Relaxed structures from a DFT study of Pt(CH3)2 adsorbed on Si-terminated PtSi(011) (axes b < a < c)

They can include metastable forms and reference structures, such as a clean host or a free molecule. Learned potentials proposed many of the starting structures, and made any amorphous part.

A slab (C2H6Pt49Si48), relaxed in rev-vdW-DF2 with the first 48 atoms held:
105
Lattice="13.2958 0 0 -5.9615 11.8844 0 0 0 25" pbc="T T F"
Si 6.135 1.099 6
Si 12.101 1.52 6
Si 1.321 4.07 6
Si 7.286 4.491 6
Si -3.494 7.041 6
Si 2.472 7.462 6
Si 4.988 10.012 6
Si -2.342 10.433 6
Pt 3.877 0.831 6.859
Pt 8.06 2.352 6.859
Pt -0.938 3.802 6.859
Pt 3.245 5.323 6.859
Pt 7.544 6.773 6.859
Pt -1.569 8.294 6.859
Pt 2.729 9.744 6.859
Pt 6.912 11.265 6.859
Pt 10.164 0.376 7.21
Pt 1.167 1.826 7.21
Pt 5.35 3.347 7.21
Pt 9.648 4.797 7.21
Pt 0.535 6.318 7.21
Pt 4.834 7.768 7.21
Pt -4.279 9.289 7.21
Pt 0.019 10.739 7.21
Si 7.906 0.108 8.069
Si 10.422 2.658 8.069
Si 3.091 3.079 8.069
Si 5.607 5.629 8.069
Si -1.723 6.051 8.069
Si 0.793 8.601 8.069
Si 6.758 9.022 8.069
Si -4.021 11.572 8.069
Si 4.608 0.151 9.099
Si 7.124 2.701 9.099
Si -0.206 3.122 9.099
Si 2.31 5.672 9.099
Si 8.275 6.093 9.099
Si -2.505 8.643 9.099
Si 3.461 9.065 9.099
Si 5.977 11.615 9.099
Pt 0.567 0.984 9.958
Pt 4.866 2.433 9.958
Pt 9.049 3.955 9.958
Pt 0.051 5.405 9.958
Pt 4.234 6.926 9.958
Pt 8.533 8.376 9.958
Pt -0.58 9.897 9.958
Pt 3.719 11.347 9.958
Pt 6.947 0.471 10.264
Pt 11.177 1.97 10.265
Pt 2.145 3.44 10.27
Pt 6.367 4.934 10.264
Pt -2.678 6.413 10.268
Pt 1.544 7.914 10.264
Pt 5.801 9.381 10.271
Pt -3.27 10.881 10.258
Si 2.845 1.291 11.124
Si 8.946 1.636 11.116
Si -1.971 4.272 11.123
Si 4.116 4.645 11.087
Si 6.517 7.243 11.123
Si -0.689 7.582 11.12
Si 1.695 10.215 11.124
Si 7.795 10.555 11.119
Si -0.433 1.218 12.291
Si 5.551 1.633 12.294
Si 8.057 4.198 12.276
Si 0.701 4.617 12.283
Si 3.214 7.171 12.284
Si 9.196 7.596 12.288
Si -1.58 10.146 12.291
Si 4.383 10.553 12.292
Pt 10.544 0.977 13.047
Pt 5.744 3.96 12.959
Pt 0.883 6.94 13.043
Pt -3.901 9.908 13.038
Pt 1.537 2.413 13.066
Pt 2.984 4.881 13.147
Pt 10.02 5.402 13.05
Pt 5.193 8.359 13.084
Pt 0.4 11.336 13.062
Pt 3.583 0.436 13.227
Pt 7.854 1.887 13.196
Pt -1.24 3.399 13.203
Pt 7.251 6.389 13.21
Pt -1.806 7.852 13.198
Pt 2.427 9.345 13.206
Pt 6.679 10.801 13.195
Si 3.782 2.725 14.12
Si 4.972 6.108 14.14
Si 1.278 0.152 14.169
Si 9.776 3.141 14.164
Si -1.003 5.694 14.162
Si 7.497 8.672 14.171
Si 0.141 9.082 14.171
Si 2.679 11.629 14.176
Pt 4.6 4.292 15.592
H 6.688 2.815 16.265
C 5.948 3.356 16.869
H 2.52 5.253 16.891
C 3.459 4.809 17.245
H 5.417 2.669 17.54
H 6.434 4.151 17.451
H 3.261 3.911 17.844
H 4.025 5.538 17.84

A slab (C2H6Pt49Si48), relaxed in rev-vdW-DF2 with the first 48 atoms held:
105
Lattice="13.2958 0 0 -5.9615 11.8844 0 0 0 25" pbc="T T F"
Si 6.135 1.099 6
Si 12.101 1.52 6
Si 1.321 4.07 6
Si 7.286 4.491 6
Si -3.494 7.041 6
Si 2.472 7.462 6
Si 4.988 10.012 6
Si -2.342 10.433 6
Pt 3.877 0.831 6.859
Pt 8.06 2.352 6.859
Pt -0.938 3.802 6.859
Pt 3.245 5.323 6.859
Pt 7.544 6.773 6.859
Pt -1.569 8.294 6.859
Pt 2.729 9.744 6.859
Pt 6.912 11.265 6.859
Pt 10.164 0.376 7.21
Pt 1.167 1.826 7.21
Pt 5.35 3.347 7.21
Pt 9.648 4.797 7.21
Pt 0.535 6.318 7.21
Pt 4.834 7.768 7.21
Pt -4.279 9.289 7.21
Pt 0.019 10.739 7.21
Si 7.906 0.108 8.069
Si 10.422 2.658 8.069
Si 3.091 3.079 8.069
Si 5.607 5.629 8.069
Si -1.723 6.051 8.069
Si 0.793 8.601 8.069
Si 6.758 9.022 8.069
Si -4.021 11.572 8.069
Si 4.608 0.151 9.099
Si 7.124 2.701 9.099
Si -0.206 3.122 9.099
Si 2.31 5.672 9.099
Si 8.275 6.093 9.099
Si -2.505 8.643 9.099
Si 3.461 9.065 9.099
Si 5.977 11.615 9.099
Pt 0.567 0.984 9.958
Pt 4.866 2.433 9.958
Pt 9.049 3.955 9.958
Pt 0.051 5.405 9.958
Pt 4.234 6.926 9.958
Pt 8.533 8.376 9.958
Pt -0.58 9.897 9.958
Pt 3.719 11.347 9.958
Pt 6.948 0.468 10.271
Pt 11.174 1.967 10.258
Pt 2.132 3.442 10.264
Pt 6.362 4.941 10.265
Pt -2.669 6.412 10.27
Pt 1.553 7.905 10.264
Pt 5.803 9.384 10.268
Pt -3.27 10.885 10.264
Si 2.842 1.302 11.124
Si 8.942 1.641 11.119
Si -1.97 4.262 11.124
Si 4.132 4.607 11.116
Si 6.51 7.243 11.123
Si -0.698 7.616 11.086
Si 1.702 10.214 11.123
Si 7.793 10.554 11.12
Si -0.433 1.233 12.291
Si 5.53 1.64 12.292
Si 8.048 4.189 12.291
Si 0.736 4.604 12.294
Si 3.242 7.169 12.277
Si 9.182 7.588 12.283
Si -1.601 10.143 12.283
Si 4.382 10.567 12.288
Pt 10.542 0.995 13.038
Pt 5.729 3.948 13.047
Pt 0.929 6.931 12.961
Pt -3.932 9.911 13.042
Pt 1.547 2.423 13.062
Pt 10.018 5.384 13.066
Pt -1.831 7.852 13.146
Pt 5.206 8.374 13.05
Pt 0.378 11.33 13.084
Pt 3.574 0.431 13.206
Pt 7.826 1.888 13.195
Pt -1.232 3.407 13.227
Pt 3.039 4.858 13.197
Pt 7.241 6.37 13.203
Pt 2.436 9.36 13.21
Pt 6.675 10.823 13.197
Si -1.033 5.696 14.122
Si 0.158 9.08 14.138
Si 1.288 0.169 14.171
Si 3.826 2.716 14.176
Si 9.759 3.123 14.169
Si 4.961 6.112 14.165
Si 7.478 8.665 14.162
Si 2.683 11.643 14.171
Pt -0.223 7.269 15.593
H 1.866 5.804 16.287
C 1.117 6.342 16.883
H -2.318 8.225 16.871
C -1.374 7.799 17.235
H 0.583 5.652 17.549
H 1.592 7.14 17.471
H -0.818 8.547 17.818
H -1.561 6.911 17.851

A slab (C2H6Pt49Si48), relaxed in rev-vdW-DF2 with the first 48 atoms held:
105
Lattice="13.2958 0 0 -5.9615 11.8844 0 0 0 25" pbc="T T F"
Si 6.135 1.099 6
Si 12.101 1.52 6
Si 1.321 4.07 6
Si 7.286 4.491 6
Si -3.494 7.041 6
Si 2.472 7.462 6
Si 4.988 10.012 6
Si -2.342 10.433 6
Pt 3.877 0.831 6.859
Pt 8.06 2.352 6.859
Pt -0.938 3.802 6.859
Pt 3.245 5.323 6.859
Pt 7.544 6.773 6.859
Pt -1.569 8.294 6.859
Pt 2.729 9.744 6.859
Pt 6.912 11.265 6.859
Pt 10.164 0.376 7.21
Pt 1.167 1.826 7.21
Pt 5.35 3.347 7.21
Pt 9.648 4.797 7.21
Pt 0.535 6.318 7.21
Pt 4.834 7.768 7.21
Pt -4.279 9.289 7.21
Pt 0.019 10.739 7.21
Si 7.906 0.108 8.069
Si 10.422 2.658 8.069
Si 3.091 3.079 8.069
Si 5.607 5.629 8.069
Si -1.723 6.051 8.069
Si 0.793 8.601 8.069
Si 6.758 9.022 8.069
Si -4.021 11.572 8.069
Si 4.608 0.151 9.099
Si 7.124 2.701 9.099
Si -0.206 3.122 9.099
Si 2.31 5.672 9.099
Si 8.275 6.093 9.099
Si -2.505 8.643 9.099
Si 3.461 9.065 9.099
Si 5.977 11.615 9.099
Pt 0.567 0.984 9.958
Pt 4.866 2.433 9.958
Pt 9.049 3.955 9.958
Pt 0.051 5.405 9.958
Pt 4.234 6.926 9.958
Pt 8.533 8.376 9.958
Pt -0.58 9.897 9.958
Pt 3.719 11.347 9.958
Pt 6.948 0.468 10.271
Pt 11.174 1.968 10.258
Pt 2.132 3.442 10.264
Pt 6.362 4.941 10.265
Pt -2.669 6.412 10.27
Pt 1.552 7.906 10.264
Pt 5.803 9.384 10.268
Pt -3.27 10.885 10.264
Si 2.842 1.302 11.124
Si 8.942 1.641 11.119
Si -1.969 4.263 11.125
Si 4.132 4.607 11.116
Si 6.51 7.243 11.123
Si -0.698 7.616 11.087
Si 1.703 10.214 11.123
Si 7.793 10.554 11.12
Si -0.433 1.233 12.291
Si 5.53 1.64 12.292
Si 8.049 4.19 12.291
Si 0.736 4.605 12.295
Si 3.243 7.169 12.276
Si 9.183 7.588 12.283
Si -1.601 10.143 12.283
Si 4.382 10.568 12.288
Pt 10.542 0.996 13.038
Pt 5.729 3.949 13.047
Pt 0.93 6.932 12.96
Pt -3.932 9.912 13.042
Pt 1.547 2.424 13.062
Pt 10.019 5.385 13.067
Pt -1.83 7.852 13.147
Pt 5.206 8.374 13.05
Pt 0.379 11.331 13.084
Pt 3.575 0.432 13.206
Pt 7.827 1.888 13.195
Pt -1.231 3.408 13.228
Pt 3.039 4.859 13.197
Pt 7.241 6.371 13.203
Pt 2.437 9.361 13.209
Pt 6.675 10.823 13.198
Si -1.032 5.697 14.125
Si 0.159 9.082 14.136
Si 1.288 0.17 14.171
Si 3.826 2.716 14.176
Si 9.76 3.124 14.169
Si 4.961 6.112 14.165
Si 7.478 8.666 14.162
Si 2.683 11.644 14.171
Pt -0.218 7.274 15.592
H 1.884 5.826 16.281
C 1.134 6.36 16.879
H -2.305 8.234 16.881
C -1.357 7.814 17.239
H 0.608 5.668 17.549
H 1.607 7.162 17.462
H -0.798 8.568 17.812
H -1.536 6.929 17.864

A slab (C2H6Pt49Si48), relaxed in rev-vdW-DF2 with the first 48 atoms held:
105
Lattice="13.2958 0 0 -5.9615 11.8844 0 0 0 25" pbc="T T F"
Si 6.135 1.099 6
Si 12.101 1.52 6
Si 1.321 4.07 6
Si 7.286 4.491 6
Si -3.494 7.041 6
Si 2.472 7.462 6
Si 4.988 10.012 6
Si -2.342 10.433 6
Pt 3.877 0.831 6.859
Pt 8.06 2.352 6.859
Pt -0.938 3.802 6.859
Pt 3.245 5.323 6.859
Pt 7.544 6.773 6.859
Pt -1.569 8.294 6.859
Pt 2.729 9.744 6.859
Pt 6.912 11.265 6.859
Pt 10.164 0.376 7.21
Pt 1.167 1.826 7.21
Pt 5.35 3.347 7.21
Pt 9.648 4.797 7.21
Pt 0.535 6.318 7.21
Pt 4.834 7.768 7.21
Pt -4.279 9.289 7.21
Pt 0.019 10.739 7.21
Si 7.906 0.108 8.069
Si 10.422 2.658 8.069
Si 3.091 3.079 8.069
Si 5.607 5.629 8.069
Si -1.723 6.051 8.069
Si 0.793 8.601 8.069
Si 6.758 9.022 8.069
Si -4.021 11.572 8.069
Si 4.608 0.151 9.099
Si 7.124 2.701 9.099
Si -0.206 3.122 9.099
Si 2.31 5.672 9.099
Si 8.275 6.093 9.099
Si -2.505 8.643 9.099
Si 3.461 9.065 9.099
Si 5.977 11.615 9.099
Pt 0.567 0.984 9.958
Pt 4.866 2.433 9.958
Pt 9.049 3.955 9.958
Pt 0.051 5.405 9.958
Pt 4.234 6.926 9.958
Pt 8.533 8.376 9.958
Pt -0.58 9.897 9.958
Pt 3.719 11.347 9.958
Pt 6.955 0.47 10.264
Pt 11.172 1.974 10.272
Pt 2.136 3.442 10.252
Pt 6.364 4.94 10.286
Pt -2.675 6.419 10.264
Pt 1.541 7.912 10.276
Pt 5.807 9.383 10.268
Pt -3.269 10.882 10.263
Si 2.845 1.301 11.117
Si 8.936 1.643 11.123
Si -1.978 4.278 11.125
Si 4.127 4.607 11.104
Si 6.534 7.241 11.123
Si -0.688 7.588 11.132
Si 1.693 10.212 11.144
Si 7.793 10.562 11.12
Si 3.184 7.188 12.231
Si -0.462 1.24 12.286
Si 5.516 1.66 12.29
Si 8.038 4.214 12.281
Si 0.684 4.638 12.292
Si 9.204 7.608 12.289
Si -1.587 10.15 12.287
Si 4.358 10.582 12.288
Pt 1.518 2.44 13.02
Pt 10.006 5.421 13.05
Pt 5.18 8.389 12.984
Pt -3.915 9.917 13.042
Pt 0.383 11.362 13.046
Pt 10.509 1.006 13.053
Pt 5.711 3.966 13.094
Pt 0.893 6.942 13.092
Pt 3.563 0.443 13.206
Pt 7.814 1.936 13.198
Pt -1.263 3.415 13.21
Pt 2.993 4.87 13.167
Pt 7.256 6.403 13.243
Pt -1.795 7.859 13.21
Pt 6.67 10.833 13.193
Pt 2.403 9.384 13.281
Si 7.475 8.695 14.146
Si 1.28 0.191 14.166
Si 3.779 2.727 14.151
Si 9.757 3.172 14.198
Si -1.029 5.697 14.186
Si 5.049 6.064 14.158
Si 0.1 9.135 14.224
Si 2.65 11.684 14.168
Pt 3.285 7.253 14.979
H 4.708 9.229 16.02
H 2.036 5.234 16.15
C 2.41 6.191 16.533
C 4.026 8.498 16.471
H 1.569 6.813 16.878
H 3.154 9.01 16.906
H 4.54 7.907 17.239
H 3.12 6.027 17.352

A slab (C2H6Pt49Si48), relaxed in rev-vdW-DF2 with the first 48 atoms held:
105
Lattice="13.2958 0 0 -5.9615 11.8844 0 0 0 25" pbc="T T F"
Si 6.135 1.099 6
Si 12.101 1.52 6
Si 1.321 4.07 6
Si 7.286 4.491 6
Si -3.494 7.041 6
Si 2.472 7.462 6
Si 4.988 10.012 6
Si -2.342 10.433 6
Pt 3.877 0.831 6.859
Pt 8.06 2.352 6.859
Pt -0.938 3.802 6.859
Pt 3.245 5.323 6.859
Pt 7.544 6.773 6.859
Pt -1.569 8.294 6.859
Pt 2.729 9.744 6.859
Pt 6.912 11.265 6.859
Pt 10.164 0.376 7.21
Pt 1.167 1.826 7.21
Pt 5.35 3.347 7.21
Pt 9.648 4.797 7.21
Pt 0.535 6.318 7.21
Pt 4.834 7.768 7.21
Pt -4.279 9.289 7.21
Pt 0.019 10.739 7.21
Si 7.906 0.108 8.069
Si 10.422 2.658 8.069
Si 3.091 3.079 8.069
Si 5.607 5.629 8.069
Si -1.723 6.051 8.069
Si 0.793 8.601 8.069
Si 6.758 9.022 8.069
Si -4.021 11.572 8.069
Si 4.608 0.151 9.099
Si 7.124 2.701 9.099
Si -0.206 3.122 9.099
Si 2.31 5.672 9.099
Si 8.275 6.093 9.099
Si -2.505 8.643 9.099
Si 3.461 9.065 9.099
Si 5.977 11.615 9.099
Pt 0.567 0.984 9.958
Pt 4.866 2.433 9.958
Pt 9.049 3.955 9.958
Pt 0.051 5.405 9.958
Pt 4.234 6.926 9.958
Pt 8.533 8.376 9.958
Pt -0.58 9.897 9.958
Pt 3.719 11.347 9.958
Pt -2.693 6.405 10.25
Pt 6.948 0.471 10.279
Pt 11.174 1.964 10.255
Pt 2.137 3.446 10.262
Pt 6.362 4.942 10.263
Pt 1.545 7.894 10.289
Pt 5.807 9.384 10.268
Pt -3.27 10.887 10.258
Si 2.844 1.305 11.122
Si 8.945 1.643 11.121
Si -1.974 4.271 11.095
Si 4.131 4.609 11.123
Si 6.514 7.24 11.122
Si -0.709 7.597 11.081
Si 1.719 10.214 11.099
Si 7.796 10.55 11.121
Si -0.416 1.218 12.279
Si 5.529 1.663 12.287
Si 8.068 4.195 12.298
Si 0.725 4.621 12.304
Si 3.231 7.168 12.281
Si 9.213 7.579 12.277
Si -1.601 10.161 12.272
Si 4.405 10.57 12.278
Pt 10.551 0.989 13.032
Pt 5.735 3.966 13.043
Pt 5.223 8.368 13.038
Pt -3.92 9.91 13.038
Pt 1.551 2.436 13.055
Pt -1.228 3.39 13.149
Pt 10.064 5.38 13.102
Pt 0.908 6.914 13.066
Pt -1.811 7.869 13.141
Pt 0.391 11.356 13.077
Pt 3.579 0.441 13.207
Pt 7.833 1.894 13.201
Pt 3.036 4.879 13.209
Pt 7.274 6.37 13.199
Pt 2.467 9.362 13.183
Pt 6.688 10.819 13.205
Si 0.199 9.162 14.037
Si 9.784 3.129 14.135
Si 1.298 0.175 14.171
Si 3.824 2.731 14.18
Si -0.994 5.709 14.226
Si 4.982 6.124 14.16
Si 7.496 8.664 14.158
Si 2.701 11.645 14.174
Pt -0.294 7.679 15.607
H -0.022 4.165 15.933
C -0.726 5.008 16.007
H -1.697 4.661 16.388
H -0.295 5.697 16.769
H -1.922 9.222 17.026
C -1.125 8.515 17.294
H -1.541 7.706 17.915
H -0.338 9.042 17.855

A slab (C2H6Pt49Si48), relaxed in rev-vdW-DF2 with the first 48 atoms held:
105
Lattice="13.2958 0 0 -5.9615 11.8844 0 0 0 25" pbc="T T F"
Si 6.135 1.099 6
Si 12.101 1.52 6
Si 1.321 4.07 6
Si 7.286 4.491 6
Si -3.494 7.041 6
Si 2.472 7.462 6
Si 4.988 10.012 6
Si -2.342 10.433 6
Pt 3.877 0.831 6.859
Pt 8.06 2.352 6.859
Pt -0.938 3.802 6.859
Pt 3.245 5.323 6.859
Pt 7.544 6.773 6.859
Pt -1.569 8.294 6.859
Pt 2.729 9.744 6.859
Pt 6.912 11.265 6.859
Pt 10.164 0.376 7.21
Pt 1.167 1.826 7.21
Pt 5.35 3.347 7.21
Pt 9.648 4.797 7.21
Pt 0.535 6.318 7.21
Pt 4.834 7.768 7.21
Pt -4.279 9.289 7.21
Pt 0.019 10.739 7.21
Si 7.906 0.108 8.069
Si 10.422 2.658 8.069
Si 3.091 3.079 8.069
Si 5.607 5.629 8.069
Si -1.723 6.051 8.069
Si 0.793 8.601 8.069
Si 6.758 9.022 8.069
Si -4.021 11.572 8.069
Si 4.608 0.151 9.099
Si 7.124 2.701 9.099
Si -0.206 3.122 9.099
Si 2.31 5.672 9.099
Si 8.275 6.093 9.099
Si -2.505 8.643 9.099
Si 3.461 9.065 9.099
Si 5.977 11.615 9.099
Pt 0.567 0.984 9.958
Pt 4.866 2.433 9.958
Pt 9.049 3.955 9.958
Pt 0.051 5.405 9.958
Pt 4.234 6.926 9.958
Pt 8.533 8.376 9.958
Pt -0.58 9.897 9.958
Pt 3.719 11.347 9.958
Pt 6.951 0.475 10.262
Pt 11.177 1.971 10.263
Pt 2.122 3.434 10.25
Pt 6.359 4.923 10.289
Pt -2.674 6.413 10.268
Pt 1.544 7.915 10.258
Pt 5.801 9.385 10.279
Pt -3.269 10.878 10.255
Si 2.841 1.3 11.095
Si 8.946 1.638 11.123
Si -1.967 4.269 11.122
Si 4.105 4.626 11.081
Si 6.534 7.243 11.098
Si -0.685 7.579 11.121
Si 1.697 10.218 11.122
Si 7.797 10.556 11.121
Si -0.413 1.224 12.298
Si 5.54 1.649 12.303
Si 8.046 4.197 12.281
Si 0.733 4.608 12.277
Si 3.214 7.189 12.272
Si 9.22 7.599 12.278
Si -1.563 10.131 12.279
Si 4.383 10.576 12.287
Pt 10.549 0.995 13.043
Pt 10.037 5.396 13.037
Pt 0.895 6.939 13.038
Pt -3.891 9.902 13.032
Pt 3.587 0.419 13.149
Pt 1.583 2.409 13.103
Pt 5.723 3.942 13.064
Pt 3.005 4.898 13.143
Pt 5.206 8.384 13.078
Pt 0.404 11.349 13.055
Pt 7.85 1.907 13.208
Pt -1.207 3.399 13.199
Pt 7.282 6.391 13.182
Pt -1.793 7.848 13.205
Pt 2.432 9.355 13.207
Pt 6.687 10.807 13.202
Si 5.014 6.192 14.038
Si 1.303 0.158 14.135
Si 3.821 2.737 14.227
Si 9.797 3.153 14.16
Si -0.985 5.692 14.157
Si 7.516 8.673 14.173
Si 0.151 9.088 14.171
Si 2.677 11.644 14.18
Pt 4.532 4.703 15.607
H 4.798 1.192 15.928
C 4.095 2.034 16.006
H 3.125 1.685 16.389
H 4.528 2.722 16.767
H 2.954 6.264 17.067
C 3.738 5.536 17.313
H 3.311 4.728 17.929
H 4.545 6.037 17.87
